Relaxed surfaces of In4W8O27 (Cmm2)

Miller indices refer to the conventional cell with roughly a = 7.5 Å, b = 12.9 Å, c = 11.8 Å. A slab's termination, or an adsorbate's site, needn't be the most stable one. Unless it was free, the lattice is the bulk crystal's, which may come from another functional.

A (001) slab (4 In, 27 O and 8 W atoms), relaxed in r2SCAN with the first 17 atoms held:
39
Lattice="7.3813 0 0 -3.6827 6.397 0 0 0 25.6538" pbc="T T F"
O 2.353 1.322 10.442
O -0.028 2.699 10.442
O 3.727 3.698 10.442
O 1.346 5.075 10.442
In 0 0 10.924
O 3.691 0 12.304
O -1.841 3.198 12.304
O 1.849 3.198 12.341
W 3.691 0 14.056
W -1.841 3.198 14.056
O 2.345 1.331 14.235
O -0.016 2.696 14.235
O 3.715 3.701 14.235
O 1.354 5.066 14.235
O 5.035 1.357 14.259
W 1.849 3.198 14.305
O -1.336 5.04 14.259
In 0 0 7.856
O 3.691 0 8.387
O -1.841 3.198 8.387
O 1.849 3.198 8.596
W 3.691 0 10.105
W -1.841 3.198 10.105
O 5.065 1.339 10.337
W 1.849 3.198 10.338
O -1.366 5.058 10.337
In 0 0 15.808
O 3.691 0 16.126
O -1.841 3.198 16.126
O 1.849 3.198 16.131
W 3.691 0 17.908
O 5.067 1.338 17.95
W -1.841 3.198 17.908
O -1.369 5.059 17.95
In 1.849 3.198 18.278
O 2.521 1.2 18.629
O -0.218 2.783 18.629
O 3.916 3.614 18.629
O 1.178 5.197 18.629
